Relaxed structures from a DFT study of Ge on Si's site next to interstitial Co in Si (Fd-3m)

They can include metastable forms, forms that only their symmetry keeps from distorting, and reference structures, such as a clean host or a free molecule. Many lattices were held, and may come from another functional. Learned potentials proposed many of the starting structures, and made any amorphous part.

A supercell with the defect (1 Co, 1 Ge and 215 Si atoms, charge +1, net moment 2 μB), relaxed in HSE06:
217
Lattice="16.3327 0 0 0 0 16.3327 0 -16.3327 0" pbc="T T T"
Si 0.681 -15.652 0.68
Si 6.126 -15.651 0.681
Si 11.568 -15.651 0.681
Si 3.403 -12.93 0.681
Si 8.847 -12.93 0.681
Si 14.29 -12.93 0.68
Si 0.68 -10.208 0.68
Si 6.125 -10.209 0.681
Si 11.568 -10.209 0.681
Si 3.403 -7.487 0.681
Si 8.846 -7.487 0.68
Si 14.29 -7.487 0.68
Si 0.681 -4.764 0.681
Si 6.124 -4.764 0.68
Si 11.569 -4.764 0.681
Si 3.404 -2.041 0.68
Si 8.847 -2.041 0.681
Si 14.291 -2.041 0.682
Si 4.765 -14.29 2.04
Si 10.208 -14.291 2.041
Si 15.653 -14.288 2.039
Si 2.042 -11.57 2.04
Si 7.486 -11.57 2.041
Si 12.929 -11.572 2.039
Si 4.764 -8.848 2.04
Si 10.207 -8.849 2.04
Si 15.651 -8.848 2.041
Si 2.042 -6.125 2.04
Si 7.486 -6.124 2.038
Si 12.93 -6.127 2.041
Si 4.765 -3.401 2.039
Si 10.207 -3.402 2.04
Si 15.653 -3.403 2.04
Si 2.044 -0.68 2.04
Si 7.487 -0.679 2.04
Si 12.929 -0.679 2.04
Si 8.847 -15.651 3.402
Si 3.403 -15.65 3.4
Si 14.288 -15.645 3.395
Si 0.681 -12.93 3.402
Si 6.126 -12.93 3.402
Si 11.568 -12.931 3.401
Si 3.406 -10.213 3.398
Si 8.847 -10.209 3.402
Si 14.291 -10.213 3.397
Si 0.681 -7.485 3.4
Si 6.13 -7.489 3.397
Si 11.566 -7.487 3.399
Si 3.404 -4.764 3.396
Si 8.844 -4.764 3.399
Si 14.292 -4.764 3.399
Si 0.681 -2.042 3.399
Si 6.127 -2.041 3.4
Si 11.565 -2.039 3.399
Si 15.659 -0.666 4.749
Si 2.044 -14.29 4.763
Si 7.487 -14.29 4.762
Si 12.929 -14.29 4.763
Si 4.765 -11.571 4.762
Si 10.207 -11.571 4.762
Si 15.651 -11.57 4.763
Si 2.035 -8.857 4.753
Si 12.923 -8.858 4.752
Si 7.487 -8.848 4.762
Si 4.775 -6.117 4.752
Si 10.202 -6.127 4.758
Si 15.643 -6.133 4.763
Si 2.055 -3.393 4.758
Si 7.487 -3.4 4.762
Si 12.921 -3.409 4.753
Si 4.771 -0.673 4.756
Si 10.207 -0.679 4.763
Si 0.681 -15.649 6.125
Si 6.127 -15.65 6.124
Si 11.565 -15.648 6.122
Si 3.404 -12.929 6.124
Si 8.847 -12.93 6.124
Si 14.291 -12.931 6.124
Si 0.681 -10.211 6.126
Si 6.13 -10.213 6.121
Si 11.566 -10.211 6.124
Si 3.438 -7.52 6.089
Si 8.845 -7.487 6.123
Si 14.284 -7.5 6.11
Si 0.687 -4.763 6.102
Si 6.129 -4.764 6.124
Si 11.558 -4.764 6.118
Si 3.411 -2.034 6.117
Si 8.848 -2.041 6.124
Si 14.261 -2.003 6.087
Si 2.084 -6.163 7.447
Si 15.637 -3.346 7.429
Si 4.765 -14.289 7.484
Si 10.207 -14.289 7.485
Si 15.653 -14.289 7.486
Si 2.042 -11.571 7.486
Si 7.486 -11.573 7.485
Si 12.929 -11.57 7.484
Si 4.775 -8.858 7.492
Si 10.202 -8.853 7.484
Si 15.643 -8.849 7.477
Si 12.902 -6.16 7.451
Si 7.487 -6.125 7.485
Si 4.767 -3.392 7.475
Si 10.205 -3.403 7.487
Si 2.055 -0.675 7.476
Si 7.487 -0.679 7.484
Si 12.921 -0.67 7.493
Si 3.404 -15.646 8.847
Si 8.844 -15.648 8.846
Si 14.292 -15.649 8.847
Si 0.681 -12.93 8.847
Si 6.124 -12.93 8.846
Si 11.569 -12.931 8.847
Si 3.404 -10.213 8.847
Si 8.843 -10.212 8.847
Si 14.292 -10.212 8.848
Si 0.687 -7.509 8.848
Si 6.128 -7.486 8.847
Si 11.557 -7.494 8.848
Si 3.427 -4.764 8.847
Si 8.845 -4.764 8.847
Ge 14.259 -4.763 8.845
Si 0.687 -2.019 8.846
Si 6.128 -2.042 8.847
Si 11.558 -2.034 8.847
Co 0.698 -4.769 8.85
Si 2.042 -14.289 10.208
Si 7.486 -14.287 10.208
Si 12.93 -14.29 10.21
Si 4.765 -11.571 10.21
Si 10.206 -11.571 10.208
Si 15.652 -11.571 10.208
Si 2.054 -8.853 10.217
Si 12.92 -8.858 10.202
Si 7.487 -8.848 10.21
Si 4.767 -6.135 10.218
Si 10.205 -6.125 10.208
Si 2.085 -3.364 10.247
Si 7.487 -3.402 10.208
Si 12.902 -3.369 10.243
Si 4.775 -0.669 10.201
Si 10.201 -0.674 10.21
Si 15.644 -0.68 10.216
Si 15.635 -6.182 10.265
Si 0.681 -15.649 11.568
Si 6.13 -15.647 11.572
Si 11.566 -15.649 11.57
Si 3.403 -12.931 11.57
Si 8.846 -12.93 11.57
Si 14.29 -12.93 11.571
Si 0.68 -10.212 11.569
Si 6.126 -10.21 11.569
Si 11.564 -10.213 11.573
Si 3.41 -7.494 11.577
Si 8.847 -7.487 11.57
Si 14.258 -7.524 11.608
Si 0.687 -4.764 11.592
Si 6.128 -4.764 11.569
Si 11.557 -4.764 11.577
Si 3.438 -2.006 11.603
Si 8.845 -2.04 11.571
Si 14.284 -2.028 11.583
Si 4.764 -14.289 12.931
Si 10.207 -14.29 12.932
Si 15.651 -14.29 12.931
Si 2.043 -11.571 12.931
Si 7.486 -11.57 12.931
Si 12.929 -11.571 12.932
Si 4.77 -8.854 12.937
Si 15.658 -8.862 12.945
Si 10.206 -8.848 12.931
Si 2.054 -6.134 12.935
Si 7.487 -6.127 12.931
Si 12.92 -6.119 12.942
Si 4.775 -3.409 12.941
Si 10.201 -3.401 12.936
Si 15.643 -3.394 12.932
Si 2.035 -0.67 12.941
Si 7.487 -0.679 12.931
Si 12.923 -0.669 12.941
Si 8.847 -15.651 14.292
Si 3.406 -15.647 14.296
Si 14.291 -15.647 14.296
Si 0.68 -12.93 14.291
Si 6.125 -12.93 14.292
Si 11.568 -12.93 14.293
Si 3.402 -10.21 14.293
Si 8.846 -10.209 14.292
Si 14.287 -10.216 14.299
Si 0.68 -7.486 14.295
Si 6.126 -7.486 14.293
Si 11.564 -7.489 14.297
Si 3.404 -4.764 14.296
Si 8.843 -4.764 14.295
Si 14.292 -4.765 14.295
Si 0.681 -2.043 14.294
Si 6.13 -2.038 14.297
Si 11.566 -2.041 14.294
Si 2.042 -14.289 15.654
Si 7.486 -14.291 15.653
Si 12.929 -14.289 15.655
Si 4.765 -11.57 15.653
Si 10.207 -11.57 15.653
Si 15.653 -11.572 15.655
Si 2.043 -8.848 15.653
Si 7.486 -8.848 15.653
Si 12.929 -8.848 15.655
Si 4.765 -6.127 15.654
Si 10.206 -6.125 15.654
Si 15.653 -6.125 15.654
Si 2.042 -3.403 15.654
Si 7.486 -3.402 15.656
Si 12.93 -3.401 15.653
Si 4.765 -0.679 15.654
Si 10.207 -0.679 15.654
Si 15.651 -0.68 15.653
